Relaxed structures from a DFT study of CH3N(C)CH2CH2N(CH)CH3 adsorbed on Al/Ni-terminated NiAl(110)

They can include metastable forms and reference structures, such as a clean host or a free molecule. Learned potentials proposed many of the starting structures, and made any amorphous part.

A slab (Al32C6H11N2Ni32), relaxed in rev-vdW-DF2 with the first 32 atoms held:
83
Lattice="9.9787 0 0 -3.3262 9.408 0 0 0 22.5" pbc="T T F"
Ni 0 0 6
Al 2.495 0 6
Ni 4.989 0 6
Al 7.484 0 6
Al -0.832 2.352 6
Ni 1.663 2.352 6
Al 4.158 2.352 6
Ni 6.652 2.352 6
Ni -1.663 4.704 6
Al 0.832 4.704 6
Ni 3.326 4.704 6
Al 5.821 4.704 6
Al -2.495 7.056 6
Ni 0 7.056 6
Al 2.495 7.056 6
Ni 4.989 7.056 6
Al 0.832 1.176 8.037
Ni 3.326 1.176 8.037
Al 5.821 1.176 8.037
Ni 8.316 1.176 8.037
Ni 0 3.528 8.037
Al 2.495 3.528 8.037
Ni 4.989 3.528 8.037
Al 7.484 3.528 8.037
Al -0.832 5.88 8.037
Ni 1.663 5.88 8.037
Al 4.158 5.88 8.037
Ni 6.653 5.88 8.037
Ni -1.663 8.232 8.037
Al 0.832 8.232 8.037
Ni 3.326 8.232 8.037
Al 5.821 8.232 8.037
Al 7.479 0.005 10.045
Ni -1.657 4.694 10.031
Al 0.833 4.699 10.049
Ni 3.321 4.728 10.038
Al 5.824 4.717 10.023
Ni -0.011 7.062 10.043
Ni 4.964 7.072 10.043
Al -0.843 9.397 10.03
Ni 9.973 0.005 10.071
Ni 4.991 0.052 10.103
Ni 1.658 2.328 10.065
Ni 6.635 2.324 10.081
Al 9.131 2.337 10.079
Al 4.142 2.38 10.059
Al -2.49 7.048 10.059
Al 2.496 7.079 10.07
Ni 3.279 1.158 12.027
Ni 0.012 3.541 11.984
Ni 5.006 3.617 11.952
Ni 6.641 5.834 11.978
Ni 1.65 5.859 11.979
Ni 8.253 1.06 12.104
Al 7.501 3.526 12.104
Ni -1.657 8.235 12.105
Al 0.882 8.185 12.057
Al 5.894 8.157 12.094
Ni 3.42 8.319 12.09
Al 0.765 1.196 12.166
Al 2.505 3.533 12.157
Al -0.835 5.867 12.155
Al 4.144 5.907 12.173
Al 5.71 1.285 12.283
C -0.729 9.364 13.31
C 7.296 0.111 13.572
N 6.166 0.88 14.225
H 4.595 9.09 14.379
H 1.803 8.483 14.462
H 7.352 2.602 14.555
N -0.549 9.307 14.643
H 3.843 1.674 14.822
H -2.022 7.857 14.945
C 5.248 0.017 15.022
C 6.663 1.954 15.111
C 3.864 0.666 15.267
C -1.118 8.226 15.446
H 5.824 2.557 15.489
H -0.405 7.384 15.534
H 7.213 1.505 15.958
H 2.428 9.169 15.971
H 3.653 0.751 16.344
H -1.362 8.595 16.453

A slab (Al32C6H11N2Ni32), relaxed in rev-vdW-DF2 with the first 32 atoms held:
83
Lattice="9.9787 0 0 -3.3262 9.408 0 0 0 22.5" pbc="T T F"
Ni 0 0 6
Al 2.495 0 6
Ni 4.989 0 6
Al 7.484 0 6
Al -0.832 2.352 6
Ni 1.663 2.352 6
Al 4.158 2.352 6
Ni 6.652 2.352 6
Ni -1.663 4.704 6
Al 0.832 4.704 6
Ni 3.326 4.704 6
Al 5.821 4.704 6
Al -2.495 7.056 6
Ni 0 7.056 6
Al 2.495 7.056 6
Ni 4.989 7.056 6
Al 0.832 1.176 8.037
Ni 3.326 1.176 8.037
Al 5.821 1.176 8.037
Ni 8.316 1.176 8.037
Ni 0 3.528 8.037
Al 2.495 3.528 8.037
Ni 4.989 3.528 8.037
Al 7.484 3.528 8.037
Al -0.832 5.88 8.037
Ni 1.663 5.88 8.037
Al 4.158 5.88 8.037
Ni 6.653 5.88 8.037
Ni -1.663 8.232 8.037
Al 0.832 8.232 8.037
Ni 3.326 8.232 8.037
Al 5.821 8.232 8.037
Al 2.512 0.01 10.046
Ni 4.987 0.012 10.041
Al 7.494 0.006 10.04
Ni 1.669 2.336 10.044
Al 4.145 2.329 10.021
Ni 6.622 2.348 10.05
Al 9.149 2.343 10.046
Al 0.838 4.691 10.034
Al 2.503 7.045 10.038
Ni 0.016 7.051 10.021
Ni -1.664 4.713 10.056
Ni 3.366 4.685 10.066
Al 5.841 4.727 10.078
Al -2.49 7.055 10.071
Ni 4.99 7.068 10.113
Ni 6.652 9.375 10.083
Ni 3.328 8.232 11.923
Ni -1.57 8.262 11.939
Ni 8.338 1.174 11.984
Ni 0.009 3.495 11.977
Ni 4.953 3.458 11.977
Ni 1.679 5.863 11.954
Ni 3.385 1.156 12.121
Al 2.444 3.543 12.101
Al 7.506 3.494 12.124
Ni 6.816 5.836 12.056
Al 5.882 1.129 12.173
Al 0.855 1.158 12.169
Al -0.755 5.866 12.151
Al 4.151 5.851 12.241
Al 0.874 8.201 12.154
Al 5.833 8.252 12.287
C 4.087 2.466 13.32
C 6.066 6.75 13.631
N 4.821 6.082 14.163
H 5.856 4.269 14.297
H 6.782 6.899 14.46
H 3.775 7.893 14.468
N 3.956 2.614 14.651
C 5.155 4.841 14.921
H 3.445 0.613 14.973
H 3.005 4.459 14.961
C 4.063 7.002 15.045
C 3.947 3.962 15.271
H 3.149 6.514 15.415
C 3.291 1.587 15.452
H 2.201 1.778 15.503
H 5.689 5.148 15.839
H 4.7 7.305 15.895
H 3.889 3.813 16.358
H 3.703 1.582 16.472

A slab (Al32C6H11N2Ni32), relaxed in rev-vdW-DF2 with the first 32 atoms held:
83
Lattice="9.9787 0 0 -3.3262 9.408 0 0 0 22.5" pbc="T T F"
Ni 0 0 6
Al 2.495 0 6
Ni 4.989 0 6
Al 7.484 0 6
Al -0.832 2.352 6
Ni 1.663 2.352 6
Al 4.158 2.352 6
Ni 6.652 2.352 6
Ni -1.663 4.704 6
Al 0.832 4.704 6
Ni 3.326 4.704 6
Al 5.821 4.704 6
Al -2.495 7.056 6
Ni 0 7.056 6
Al 2.495 7.056 6
Ni 4.989 7.056 6
Al 0.832 1.176 8.037
Ni 3.326 1.176 8.037
Al 5.821 1.176 8.037
Ni 8.316 1.176 8.037
Ni 0 3.528 8.037
Al 2.495 3.528 8.037
Ni 4.989 3.528 8.037
Al 7.484 3.528 8.037
Al -0.832 5.88 8.037
Ni 1.663 5.88 8.037
Al 4.158 5.88 8.037
Ni 6.653 5.88 8.037
Ni -1.663 8.232 8.037
Al 0.832 8.232 8.037
Ni 3.326 8.232 8.037
Al 5.821 8.232 8.037
Al 7.459 0.005 10.033
Ni 1.658 2.336 10.021
Al 9.141 2.354 10.017
Al 0.857 4.696 10.037
Al -2.482 7.071 10.033
Al 2.493 7.067 10.029
Ni 4.994 7.069 10.007
Ni 6.656 9.394 10.025
Ni 4.97 0.034 10.078
Al 4.158 2.359 10.092
Ni 6.654 2.357 10.104
Ni -1.661 4.731 10.083
Ni 3.357 4.704 10.067
Al 5.83 4.706 10.101
Ni -0.002 7.027 10.06
Al -0.855 9.373 10.05
Ni 3.222 1.11 11.943
Ni 8.307 1.191 11.903
Ni 0.002 3.482 11.929
Ni 1.703 5.917 11.956
Ni 6.671 6.032 11.991
Ni 3.273 8.24 11.97
Al 2.441 3.529 12.14
Ni 4.868 3.604 12.076
Al 4.161 5.937 12.14
Ni -1.812 8.242 12.122
Al 5.709 8.298 12.109
Al 0.787 1.184 12.157
Al 7.496 3.557 12.225
Al -0.703 5.777 12.171
Al 0.792 8.235 12.159
Al 5.796 1.158 12.276
C -1.939 6.8 13.347
C 5.615 2.651 13.632
N 6.881 3.28 14.166
H 7.917 1.449 14.38
H 5.852 5.082 14.415
H 4.897 2.513 14.462
N -2.22 6.688 14.661
H -1.244 4.873 14.92
C 7.648 2.32 14.996
C 6.583 4.488 14.987
H -2.627 8.705 15.017
H 5.934 7.63 15.216
C 7.821 5.364 15.293
H 8.574 2.786 15.366
C 7.027 7.723 15.383
H 7.024 1.991 15.846
H 6.091 4.146 15.916
H 7.935 5.506 16.379
H 7.229 7.642 16.461

A slab (Al32C6H11N2Ni32), relaxed in rev-vdW-DF2 with the first 32 atoms held:
83
Lattice="9.9787 0 0 -3.3262 9.408 0 0 0 22.5" pbc="T T F"
Ni 0 0 6
Al 2.495 0 6
Ni 4.989 0 6
Al 7.484 0 6
Al -0.832 2.352 6
Ni 1.663 2.352 6
Al 4.158 2.352 6
Ni 6.652 2.352 6
Ni -1.663 4.704 6
Al 0.832 4.704 6
Ni 3.326 4.704 6
Al 5.821 4.704 6
Al -2.495 7.056 6
Ni 0 7.056 6
Al 2.495 7.056 6
Ni 4.989 7.056 6
Al 0.832 1.176 8.037
Ni 3.326 1.176 8.037
Al 5.821 1.176 8.037
Ni 8.316 1.176 8.037
Ni 0 3.528 8.037
Al 2.495 3.528 8.037
Ni 4.989 3.528 8.037
Al 7.484 3.528 8.037
Al -0.832 5.88 8.037
Ni 1.663 5.88 8.037
Al 4.158 5.88 8.037
Ni 6.653 5.88 8.037
Ni -1.663 8.232 8.037
Al 0.832 8.232 8.037
Ni 3.326 8.232 8.037
Al 5.821 8.232 8.037
Al 7.488 0.014 10.036
Ni 1.676 2.326 10.03
Ni 6.646 2.371 10.025
Al 9.137 2.361 10.037
Al 0.824 4.697 10.04
Al 5.819 4.715 10.042
Ni 8.306 4.713 10.022
Ni -3.311 9.4 10.028
Al -0.826 9.401 10.032
Al 4.154 2.333 10.066
Ni 3.32 4.71 10.066
Al 2.509 7.044 10.081
Al -2.48 7.072 10.08
Ni 0.041 7.097 10.119
Ni 4.973 7.059 10.068
Ni 1.645 9.359 10.104
Ni 8.291 1.214 11.972
Ni -0.021 3.516 11.976
Ni 4.994 3.556 11.963
Ni 6.637 5.883 11.981
Ni 3.26 1.071 12.063
Al 0.738 1.229 12.106
Al 5.8 1.234 12.094
Al 2.503 3.435 12.135
Ni 1.633 5.705 12.086
Al -0.855 5.857 12.093
Ni -1.648 8.385 12.08
Ni 3.394 8.385 12.086
Al 7.475 3.547 12.17
Al 4.173 5.869 12.157
Al 5.847 8.257 12.155
Al 0.924 8.11 12.3
C 2.674 6.986 13.199
C -0.707 9.37 13.551
N 0.314 8.465 14.205
H 2.039 0.454 14.357
H 4.954 0.664 14.443
H -1.133 6.949 14.497
N 2.606 7.015 14.566
H 2.267 4.963 14.84
H 3.502 8.866 14.993
C 1.348 9.17 15.006
C -0.359 7.473 15.074
C 2.604 8.29 15.286
C 2.771 5.795 15.353
H 3.842 5.541 15.464
H 0.361 6.748 15.47
H -0.853 8.004 15.908
H 4.226 0.103 15.958
H 2.334 5.923 16.353
H 2.674 8.068 16.36

A slab (Al32C6H11N2Ni32), relaxed in rev-vdW-DF2 with the first 32 atoms held:
83
Lattice="9.9787 0 0 -3.3262 9.408 0 0 0 22.5" pbc="T T F"
Ni 0 0 6
Al 2.495 0 6
Ni 4.989 0 6
Al 7.484 0 6
Al -0.832 2.352 6
Ni 1.663 2.352 6
Al 4.158 2.352 6
Ni 6.652 2.352 6
Ni -1.663 4.704 6
Al 0.832 4.704 6
Ni 3.326 4.704 6
Al 5.821 4.704 6
Al -2.495 7.056 6
Ni 0 7.056 6
Al 2.495 7.056 6
Ni 4.989 7.056 6
Al 0.832 1.176 8.037
Ni 3.326 1.176 8.037
Al 5.821 1.176 8.037
Ni 8.316 1.176 8.037
Ni 0 3.528 8.037
Al 2.495 3.528 8.037
Ni 4.989 3.528 8.037
Al 7.484 3.528 8.037
Al -0.832 5.88 8.037
Ni 1.663 5.88 8.037
Al 4.158 5.88 8.037
Ni 6.653 5.88 8.037
Ni -1.663 8.232 8.037
Al 0.832 8.232 8.037
Ni 3.326 8.232 8.037
Al 5.821 8.232 8.037
Al 7.473 0.004 10.035
Al 9.13 2.343 10.033
Ni 1.655 2.377 10.019
Al 4.171 2.378 10.017
Ni 6.651 2.362 10.037
Al 0.834 4.706 10.031
Al 5.825 4.708 10.044
Ni 4.986 7.052 10.027
Ni 6.653 9.373 10.035
Ni -1.637 4.722 10.085
Ni 3.312 4.718 10.061
Al -2.483 7.049 10.076
Al 2.486 7.057 10.084
Al -0.835 9.391 10.055
Ni 1.632 9.407 10.07
Ni 0.01 7.013 10.151
Ni 3.35 1.273 11.901
Ni 8.285 1.169 11.964
Ni 0 3.499 12.011
Ni 5.004 3.549 11.98
Ni 6.63 5.852 11.977
Ni -1.78 8.329 12.042
Ni 3.356 8.284 11.974
Al 0.798 1.198 12.056
Al 2.544 3.501 12.135
Ni 1.626 5.808 12.076
Al 5.822 1.203 12.173
Al 7.488 3.533 12.166
Al 4.151 5.903 12.155
Al 5.782 8.234 12.155
Al 0.878 8.277 12.195
Al -0.858 5.925 12.388
C 0.954 4.518 13.318
C -0.598 8.161 13.584
N -0.638 6.831 14.282
H -0.676 8.966 14.337
H 1.443 7.005 14.409
H 7.253 6.788 14.547
H 1.01 2.2 14.65
N 0.835 4.299 14.642
H -0.619 2.801 15.053
C 0.617 6.725 15.078
C 0.462 2.99 15.183
C -1.819 6.686 15.16
H -1.826 5.691 15.632
C 0.899 5.361 15.657
H -1.813 7.469 15.94
H 0.58 7.473 15.893
H 1.903 5.38 16.126
H 0.724 2.949 16.249
H 0.178 5.103 16.449
